Relaxed structures from a DFT study of Cr on Al's site at the intrinsic stacking fault on (111) in Al (Fm-3m)

They can include metastable forms and reference structures, such as a clean host or a free molecule. Learned potentials proposed many of the starting structures, and made any amorphous part.

A guest at one site (Al131Cr, net moment 3 μB), relaxed in r2SCAN:
132
Lattice="8.4746 -4.8928 0 0 9.7857 0 0 0 25.4309" pbc="T T T"
Al 2.825 0.022 0.013
Al 1.431 2.436 0.013
Al 4.219 2.436 0.013
Al 5.65 -3.262 2.282
Al 1.431 -0.783 2.282
Al 4.219 -0.783 2.282
Al 7.062 -0.816 2.282
Al 0.037 1.631 2.282
Cr 2.825 1.631 2.282
Al 5.613 1.631 2.282
Al 1.431 4.045 2.282
Al 4.219 4.045 2.282
Al 7.062 4.077 2.282
Al 0 6.524 2.282
Al 2.825 6.524 2.282
Al 7.08 -4.065 4.583
Al 5.63 -1.622 4.583
Al 8.45 -1.617 4.59
Al 1.43 0.826 4.55
Al 4.22 0.826 4.55
Al 7.044 0.828 4.583
Al 2.825 3.242 4.55
Al 5.674 3.276 4.59
Al 1.41 5.686 4.583
Al 4.239 5.686 4.583
Al 2.825 8.126 4.59
Al 0.02 8.164 4.583
Al 7.057 -2.443 6.899
Al 0.005 0.003 6.897
Al 2.825 -0.004 6.876
Al 5.644 0.003 6.897
Al 8.469 0.003 6.899
Al 1.409 2.449 6.876
Al 4.241 2.449 6.876
Al 7.067 2.45 6.899
Al 2.825 4.887 6.897
Al 5.656 4.896 6.899
Al 1.413 7.333 6.899
Al 4.237 7.333 6.899
Al 5.65 -3.262 9.204
Al 8.473 -3.261 9.199
Al 4.237 -0.817 9.199
Al 7.06 -0.814 9.2
Al 2.825 1.631 9.191
Al 5.651 1.632 9.199
Al 1.411 4.078 9.199
Al 4.239 4.078 9.199
Al 7.064 4.079 9.2
Al 0 6.524 9.204
Al 2.825 6.521 9.2
Al 1.413 8.969 9.199
Al 2.825 -1.632 11.52
Al 5.651 -1.63 11.519
Al 1.41 0.814 11.519
Al 4.24 0.814 11.519
Al 7.062 0.814 11.519
Al -0.001 3.262 11.52
Al 2.825 3.265 11.519
Al 5.651 3.262 11.52
Al 8.474 3.263 11.519
Al 1.414 5.709 11.519
Al 4.236 5.709 11.519
Al 7.063 5.707 11.519
Al 5.65 -3.262 13.851
Al 8.472 -3.261 13.853
Al 4.238 -0.818 13.853
Al 7.063 -0.816 13.851
Al 2.825 1.631 13.858
Al 5.652 1.632 13.853
Al 1.411 4.079 13.853
Al 4.239 4.079 13.853
Al 7.062 4.077 13.851
Al 0 6.524 13.851
Al 2.825 6.524 13.851
Al 1.412 8.968 13.853
Al 7.063 -4.078 16.172
Al 2.825 -1.631 16.172
Al 5.65 -1.63 16.172
Al 1.41 0.814 16.173
Al 4.24 0.814 16.173
Al 7.062 0.815 16.172
Al 0 3.262 16.172
Al 2.825 3.265 16.173
Al 5.65 3.262 16.172
Al 1.413 5.708 16.172
Al 4.236 5.708 16.172
Al -0.001 8.156 16.172
Al 4.236 -2.446 18.478
Al 7.063 -2.446 18.478
Al 2.825 -0.002 18.478
Al 5.653 -0.002 18.479
Al 1.41 2.448 18.478
Al 4.239 2.448 18.478
Al 7.062 2.447 18.478
Al 0 4.892 18.478
Al 2.825 4.896 18.479
Al 5.65 4.892 18.478
Al 8.472 4.891 18.479
Al 1.413 7.339 18.478
Al 5.65 -3.262 20.787
Al 8.473 -3.264 20.794
Al 4.24 -0.816 20.794
Al 7.064 -0.817 20.794
Al 2.825 1.631 20.802
Al 5.651 1.629 20.794
Al 1.414 4.08 20.794
Al 4.236 4.08 20.794
Al 7.06 4.076 20.794
Al 0 6.524 20.787
Al 2.825 6.526 20.794
Al 1.41 8.97 20.794
Al 2.825 -1.625 23.1
Al 5.656 -1.634 23.098
Al 1.409 0.813 23.121
Al 4.241 0.813 23.121
Al 7.068 0.812 23.098
Al 0.005 3.259 23.1
Al 2.825 3.266 23.121
Al 5.644 3.259 23.1
Al 8.469 3.259 23.098
Al 1.413 5.715 23.098
Al 4.237 5.715 23.098
Al 7.057 5.705 23.098
Al 7.08 -2.459 25.412
Al 4.239 -2.424 25.412
Al 5.675 -0.015 25.404
Al 7.044 2.434 25.412
Al 0.02 4.883 25.412
Al 2.825 4.922 25.404
Al 5.63 4.883 25.412
Al 8.449 4.878 25.404
Al 1.41 7.361 25.412

A guest at one site (Al131Cr, net moment 3.1 μB), relaxed in r2SCAN:
132
Lattice="8.4746 -4.8928 0 0 9.7857 0 0 0 25.4309" pbc="T T T"
Al 5.65 -3.261 2.287
Al 8.473 -3.261 2.287
Al 4.24 -0.817 2.287
Al 7.061 -0.816 2.287
Al 2.827 1.632 2.287
Al 5.65 1.632 2.287
Al 1.412 4.08 2.287
Al 4.238 4.077 2.287
Al 7.06 4.076 2.287
Al 0.001 6.523 2.287
Al 2.824 6.523 2.287
Al 1.412 8.968 2.287
Al 2.828 -1.631 4.599
Al 5.651 -1.632 4.599
Al 1.412 0.815 4.608
Al 4.239 0.813 4.599
Al 7.062 0.815 4.592
Al 0.001 3.264 4.599
Al 2.824 3.264 4.599
Al 5.649 3.261 4.599
Al 8.472 3.262 4.599
Al 1.412 5.71 4.599
Al 4.237 5.708 4.592
Al 7.061 5.706 4.599
Al 4.242 -2.449 6.909
Al 7.068 -2.449 6.91
Al 2.827 -0.001 6.931
Al 5.654 -0.003 6.909
Al 1.412 2.448 6.931
Al 4.232 2.443 6.91
Al 7.058 2.444 6.909
Al 0 4.898 6.909
Al 2.825 4.898 6.909
Al 5.645 4.89 6.909
Al 8.473 4.892 6.931
Al 1.412 7.345 6.91
Al 4.263 -0.83 9.206
Al 7.081 -0.824 9.217
Al 5.633 1.619 9.217
Al 8.473 1.652 9.217
Al 1.412 4.107 9.206
Al 4.218 4.069 9.217
Al 7.036 4.062 9.206
Al 2.827 6.545 9.217
Al 5.667 6.511 9.217
Al 1.412 -0.794 9.255
Al 0.019 1.62 9.255
Al 2.806 1.62 9.255
Al 7.094 -4.088 11.525
Al 2.819 -1.598 11.525
Al 5.648 -1.63 11.519
Al 4.206 0.804 11.525
Al 7.062 0.815 11.522
Al 0.025 3.24 11.525
Al 2.8 3.24 11.525
Al 5.651 3.263 11.519
Al 1.412 5.707 11.519
Al 4.237 5.708 11.522
Al 0.006 8.188 11.525
Cr 1.412 0.815 11.555
Al 1.412 -0.806 13.824
Al 7.077 -0.821 13.835
Al 0.008 1.626 13.824
Al 2.817 1.626 13.824
Al 5.638 1.621 13.835
Al 8.472 1.646 13.835
Al 4.223 4.072 13.835
Al 2.827 6.539 13.835
Al 5.662 6.514 13.835
Al 4.267 -0.832 13.856
Al 1.412 4.111 13.856
Al 7.033 4.06 13.856
Al 2.826 -1.63 16.155
Al 5.656 -1.634 16.159
Al 1.412 0.815 16.161
Al 4.237 0.814 16.155
Al 7.062 0.815 16.154
Al 0.001 3.263 16.155
Al 2.824 3.263 16.155
Al 5.644 3.259 16.159
Al 8.473 3.263 16.155
Al 1.412 5.715 16.159
Al 4.237 5.708 16.154
Al 7.062 5.707 16.155
Al 4.24 -2.448 18.466
Al 7.061 -2.446 18.468
Al 2.83 -0.003 18.462
Al 5.652 -0.001 18.466
Al 4.238 2.447 18.468
Al 7.06 2.445 18.466
Al 1.412 2.452 18.462
Al 0 4.896 18.466
Al 2.825 4.896 18.466
Al 5.647 4.891 18.466
Al 8.47 4.89 18.462
Al 1.412 7.338 18.468
Al 5.65 -3.261 20.782
Al 8.472 -3.26 20.78
Al 4.239 -0.816 20.782
Al 7.062 -0.816 20.782
Al 2.827 1.632 20.78
Al 5.65 1.632 20.782
Al 1.412 4.079 20.782
Al 4.238 4.077 20.782
Al 7.061 4.077 20.782
Al 0.001 6.524 20.782
Al 2.824 6.524 20.782
Al 1.412 8.967 20.78
Al 5.649 -1.631 23.091
Al 8.473 -1.628 23.092
Al 1.412 0.815 23.096
Al 4.24 0.815 23.092
Al 7.062 0.815 23.092
Al 2.826 3.265 23.092
Al 5.65 3.262 23.091
Al 8.473 3.259 23.092
Al 1.412 5.707 23.091
Al 4.237 5.708 23.092
Al 7.059 5.708 23.092
Al 2.827 8.152 23.092
Al 4.238 -2.445 25.406
Al 7.062 -2.446 25.405
Al 2.827 -0.001 25.405
Al 5.649 -0.001 25.406
Al 1.412 2.449 25.405
Al 4.237 2.446 25.405
Al 7.062 2.447 25.406
Al 0.001 4.893 25.406
Al 2.824 4.893 25.406
Al 5.65 4.892 25.406
Al 8.472 4.891 25.405
Al 1.412 7.339 25.405

A guest at one site (Al131Cr, net moment 3.1 μB), relaxed in r2SCAN:
132
Lattice="8.4746 -4.8928 0 0 9.7857 0 0 0 25.4309" pbc="T T T"
Al 5.65 -3.262 2.283
Al 8.473 -3.264 2.29
Al 4.24 -0.815 2.29
Al 7.064 -0.817 2.289
Al 2.825 1.631 2.299
Al 5.651 1.629 2.29
Al 1.414 4.08 2.29
Al 4.236 4.08 2.29
Al 7.06 4.076 2.289
Al 0 6.524 2.283
Al 2.825 6.526 2.289
Al 1.41 8.97 2.29
Al 2.825 -1.624 4.598
Al 5.655 -1.633 4.596
Al 1.41 0.814 4.618
Al 4.239 0.814 4.618
Al 7.067 0.812 4.596
Al 0.006 3.258 4.598
Al 2.825 3.264 4.618
Al 5.644 3.258 4.598
Al 8.469 3.26 4.596
Al 1.413 5.714 4.596
Al 4.236 5.714 4.596
Al 7.058 5.704 4.596
Al 7.08 -2.458 6.91
Al 4.239 -2.425 6.91
Al 2.825 0.024 6.944
Al 5.673 -0.013 6.905
Al 1.433 2.435 6.944
Al 4.217 2.435 6.944
Al 7.044 2.435 6.91
Al 0.019 4.883 6.91
Al 2.825 4.919 6.905
Al 5.631 4.883 6.91
Al 8.452 4.88 6.905
Al 1.411 7.36 6.91
Al 5.65 -3.262 9.206
Al 1.427 -0.787 9.207
Al 4.223 -0.787 9.207
Al 7.064 -0.817 9.203
Al 0.032 1.629 9.207
Cr 2.825 1.631 9.233
Al 5.617 1.629 9.207
Al 1.43 4.05 9.207
Al 4.22 4.05 9.207
Al 7.06 4.076 9.203
Al 0 6.524 9.206
Al 2.825 6.526 9.203
Al 7.075 -4.066 11.51
Al 5.634 -1.625 11.51
Al 8.445 -1.614 11.524
Al 1.422 0.821 11.497
Al 4.228 0.821 11.497
Al 7.049 0.826 11.51
Al 2.825 3.251 11.497
Al 5.679 3.279 11.524
Al 1.409 5.692 11.51
Al 4.24 5.692 11.51
Al 2.825 8.121 11.524
Al 0.016 8.16 11.51
Al 5.65 -3.262 13.841
Al 1.414 -0.817 13.84
Al 4.236 -0.817 13.84
Al 7.056 -0.812 13.845
Al 0 1.633 13.84
Al 2.825 1.631 13.843
Al 5.65 1.633 13.84
Al 1.41 4.077 13.84
Al 4.239 4.077 13.84
Al 7.068 4.081 13.845
Al 0 6.524 13.841
Al 2.825 6.517 13.845
Al 5.651 -1.633 16.165
Al 8.472 -1.63 16.164
Al 1.408 0.813 16.16
Al 4.242 0.813 16.16
Al 7.064 0.815 16.165
Al 2.825 3.268 16.16
Al 5.652 3.263 16.164
Al 8.473 3.26 16.165
Al 1.412 5.711 16.165
Al 4.238 5.711 16.165
Al 7.06 5.708 16.165
Al 2.825 8.152 16.164
Al 7.063 -2.445 18.47
Al 2.825 -0.003 18.467
Al 5.651 -0.001 18.47
Al 8.474 -0.001 18.47
Al 1.41 2.448 18.467
Al 4.24 2.448 18.467
Al 7.062 2.448 18.47
Al 2.825 4.894 18.47
Al 5.651 4.892 18.47
Al 8.474 4.892 18.47
Al 1.414 7.339 18.47
Al 4.236 7.339 18.47
Al 5.65 -3.262 20.784
Al 8.472 -3.262 20.784
Al 4.238 -0.818 20.784
Al 7.062 -0.815 20.784
Al 2.825 1.631 20.788
Al 5.652 1.631 20.784
Al 1.411 4.079 20.784
Al 4.239 4.079 20.784
Al 7.062 4.077 20.784
Al 0 6.524 20.784
Al 2.825 6.524 20.784
Al 1.412 8.968 20.784
Al 7.063 -4.078 23.095
Al 2.825 -1.63 23.095
Al 5.65 -1.63 23.095
Al 1.41 0.814 23.095
Al 4.239 0.814 23.095
Al 7.061 0.815 23.095
Al 0 3.262 23.095
Al 2.825 3.264 23.095
Al 5.649 3.262 23.095
Al 1.413 5.708 23.095
Al 4.237 5.708 23.095
Al 0 8.156 23.095
Al 4.236 -2.447 25.408
Al 7.062 -2.445 25.408
Al 2.825 -0.001 25.407
Al 5.652 -0.001 25.409
Al 1.411 2.447 25.407
Al 4.239 2.447 25.407
Al 7.062 2.447 25.408
Al -0.001 4.892 25.408
Al 2.825 4.896 25.409
Al 5.651 4.892 25.408
Al 8.472 4.891 25.409
Al 1.413 7.339 25.408

A guest at one site (Al131Cr, net moment 3 μB), relaxed in r2SCAN:
132
Lattice="8.4746 -4.8928 0 0 9.7857 0 0 0 25.4309" pbc="T T T"
Al 5.655 -3.265 2.289
Al 1.416 -0.818 2.307
Al 4.243 -0.819 2.287
Al 7.063 -0.809 2.287
Al 0 1.635 2.307
Al 2.819 1.628 2.289
Al 5.644 1.628 2.287
Al 1.412 4.084 2.287
Al 4.232 4.073 2.287
Al 7.058 4.075 2.307
Al 0 6.53 2.289
Al 2.831 6.521 2.287
Al 7.081 -4.088 4.628
Al 2.85 -1.645 4.592
Al 5.67 -1.64 4.6
Al 1.394 0.805 4.628
Al 4.22 0.802 4.6
Al 7.06 0.837 4.6
Al 5.625 3.247 4.592
Al 0 3.291 4.592
Al 2.805 3.253 4.6
Al 1.415 5.73 4.6
Al 4.255 5.695 4.6
Al 0 8.176 4.628
Al 7.08 -2.479 6.902
Al 4.236 -2.446 6.904
Cr 0 0 6.885
Al 2.788 0.001 6.902
Al 5.65 0 6.905
Al 1.395 2.414 6.902
Al 4.238 2.447 6.904
Al 7.081 2.478 6.902
Al 0 4.892 6.904
Al 2.825 4.893 6.905
Al 5.686 4.893 6.902
Al 1.394 7.371 6.902
Al 5.626 -3.248 9.206
Al 1.392 -0.803 9.164
Al 4.219 -0.802 9.199
Al 7.059 -0.838 9.199
Al 0 1.607 9.164
Al 2.849 1.645 9.206
Al 5.671 1.64 9.199
Al 1.415 4.054 9.199
Al 4.256 4.091 9.199
Al 7.083 4.089 9.164
Al 0 6.496 9.206
Al 2.804 6.533 9.199
Al 7.058 -4.075 11.494
Al 2.818 -1.627 11.517
Al 5.646 -1.626 11.521
Al 1.417 0.818 11.494
Al 4.243 0.816 11.521
Al 7.06 0.81 11.521
Al 0 3.254 11.517
Al 2.828 3.266 11.521
Al 5.657 3.266 11.517
Al 1.415 5.703 11.521
Al 4.232 5.709 11.521
Al 0 8.15 11.494
Al 5.649 -3.261 13.849
Al 1.414 -0.816 13.839
Al 0 1.632 13.839
Al 2.826 1.632 13.849
Al 7.061 4.077 13.839
Al 0 6.522 13.849
Al 4.238 -0.816 13.853
Al 7.062 -0.815 13.853
Al 5.649 1.631 13.853
Al 1.412 4.078 13.853
Al 4.237 4.077 13.853
Al 2.826 6.523 13.853
Al 7.061 -4.076 16.164
Al 2.825 -1.631 16.168
Al 5.649 -1.632 16.168
Al 1.414 0.816 16.164
Al 4.237 0.817 16.168
Al 7.063 0.815 16.168
Al 0 3.262 16.168
Al 2.826 3.261 16.168
Al 5.65 3.262 16.168
Al 1.411 5.708 16.168
Al 4.237 5.709 16.168
Al 0 8.153 16.164
Al 4.237 -2.446 18.472
Al 7.06 -2.445 18.472
Al 0 0 18.476
Al 2.827 0.001 18.472
Al 5.65 0 18.473
Al 1.414 2.448 18.472
Al 4.238 2.447 18.472
Al 7.062 2.444 18.472
Al 0 4.892 18.472
Al 2.825 4.893 18.473
Al 5.647 4.893 18.472
Al 1.413 7.337 18.472
Al 5.65 -3.262 20.788
Al 1.415 -0.817 20.788
Al 4.236 -0.816 20.787
Al 7.063 -0.816 20.787
Al 0 1.634 20.788
Al 2.825 1.631 20.788
Al 5.65 1.632 20.787
Al 1.412 4.077 20.787
Al 4.238 4.077 20.787
Al 7.06 4.076 20.788
Al 0 6.524 20.788
Al 2.825 6.525 20.787
Al 7.061 -4.077 23.098
Al 2.827 -1.632 23.099
Al 5.649 -1.632 23.098
Al 1.414 0.816 23.098
Al 4.237 0.816 23.098
Al 7.063 0.815 23.098
Al 0 3.264 23.099
Al 2.825 3.261 23.098
Al 5.648 3.261 23.099
Al 1.411 5.708 23.098
Al 4.238 5.709 23.098
Al 0 8.153 23.098
Al 4.24 -2.448 25.411
Al 7.063 -2.444 25.412
Al 0 0 25.419
Al 2.826 -0.002 25.412
Al 5.65 0 25.405
Al 1.411 2.448 25.412
Al 4.235 2.445 25.411
Al 7.06 2.446 25.412
Al 0 4.896 25.411
Al 2.825 4.893 25.405
Al 5.649 4.891 25.412
Al 1.415 7.339 25.412

A guest at one site (Al131Cr, net moment 3.1 μB), relaxed in r2SCAN:
132
Lattice="8.4746 -4.8928 0 0 9.7857 0 0 0 25.4309" pbc="T T T"
Al 1.395 -0.805 2.244
Al 0 1.611 2.244
Al 7.08 4.087 2.244
Al 5.626 -3.248 2.282
Al 4.22 -0.803 2.275
Al 7.06 -0.837 2.275
Al 2.849 1.645 2.282
Al 5.669 1.64 2.275
Al 1.414 4.056 2.275
Al 4.255 4.09 2.275
Al 0 6.496 2.282
Al 2.806 6.533 2.275
Al 7.059 -4.075 4.564
Al 2.819 -1.628 4.585
Al 5.643 -1.628 4.586
Al 1.416 0.818 4.564
Al 4.243 0.82 4.586
Al 7.063 0.809 4.586
Al 0 3.255 4.585
Al 2.831 3.264 4.586
Al 5.655 3.265 4.585
Al 1.411 5.702 4.586
Al 4.232 5.713 4.586
Al 0 8.151 4.564
Al 4.235 -2.445 6.896
Al 7.06 -2.445 6.896
Al 0 0 6.887
Al 2.827 0.001 6.896
Al 5.65 0 6.901
Al 1.415 2.447 6.896
Al 4.24 2.448 6.896
Al 7.062 2.444 6.896
Al 0 4.89 6.896
Al 2.825 4.893 6.901
Al 5.648 4.894 6.896
Al 1.412 7.337 6.896
Al 5.647 -3.26 9.202
Al 1.415 -0.817 9.202
Al 4.237 -0.816 9.203
Al 7.063 -0.815 9.203
Al 0 1.634 9.202
Al 2.827 1.632 9.202
Al 5.649 1.631 9.203
Al 1.412 4.078 9.203
Al 4.237 4.077 9.203
Al 7.06 4.076 9.202
Al 0 6.521 9.202
Al 2.825 6.524 9.203
Al 7.06 -4.076 11.522
Al 2.826 -1.631 11.522
Al 5.65 -1.631 11.522
Al 1.414 0.817 11.522
Al 4.237 0.815 11.522
Al 7.062 0.816 11.522
Al 0 3.263 11.522
Al 2.825 3.262 11.522
Al 5.649 3.261 11.522
Al 1.412 5.709 11.522
Al 4.238 5.708 11.522
Al 0 8.153 11.522
Al 5.649 -3.261 13.855
Al 1.414 -0.817 13.855
Al 4.237 -0.815 13.855
Al 7.062 -0.816 13.855
Al 0 1.633 13.855
Al 2.826 1.631 13.855
Al 5.65 1.631 13.855
Al 1.412 4.077 13.855
Al 4.238 4.078 13.855
Al 7.06 4.076 13.855
Al 0 6.523 13.855
Al 2.825 6.524 13.855
Al 7.06 -4.076 16.175
Al 2.827 -1.632 16.175
Al 5.649 -1.631 16.174
Al 1.415 0.817 16.175
Al 4.237 0.816 16.174
Al 7.063 0.815 16.174
Al 0 3.265 16.175
Al 2.825 3.262 16.174
Al 5.647 3.26 16.175
Al 1.412 5.708 16.174
Al 4.237 5.709 16.174
Al 0 8.152 16.175
Al 4.24 -2.448 18.481
Al 7.062 -2.444 18.481
Al 0 0 18.49
Al 2.827 -0.001 18.481
Al 5.65 0 18.475
Al 1.412 2.449 18.481
Al 4.235 2.445 18.481
Al 7.06 2.445 18.481
Al 0 4.896 18.481
Al 2.825 4.893 18.475
Al 5.648 4.891 18.481
Al 1.415 7.338 18.481
Al 5.655 -3.265 20.792
Al 1.416 -0.818 20.813
Al 4.243 -0.82 20.79
Al 7.063 -0.809 20.79
Al 0 1.635 20.813
Al 2.819 1.628 20.792
Al 5.643 1.628 20.79
Al 1.411 4.084 20.79
Al 4.232 4.073 20.79
Al 7.059 4.075 20.813
Al 0 6.53 20.792
Al 2.831 6.521 20.79
Al 7.08 -4.087 23.133
Al 2.849 -1.645 23.095
Al 5.669 -1.64 23.102
Al 1.395 0.805 23.133
Al 4.22 0.803 23.102
Al 7.06 0.837 23.102
Al 5.626 3.248 23.095
Al 0 3.29 23.095
Al 2.806 3.253 23.102
Al 1.414 5.73 23.102
Al 4.255 5.696 23.102
Al 0 8.175 23.133
Al 7.081 -2.479 25.404
Al 4.237 -2.446 25.404
Cr 0 0 25.404
Al 2.787 0 25.404
Al 5.65 0 25.404
Al 1.394 2.414 25.404
Al 4.237 2.446 25.404
Al 7.081 2.479 25.404
Al 0 4.893 25.404
Al 2.825 4.893 25.404
Al 5.687 4.893 25.404
Al 1.394 7.372 25.404
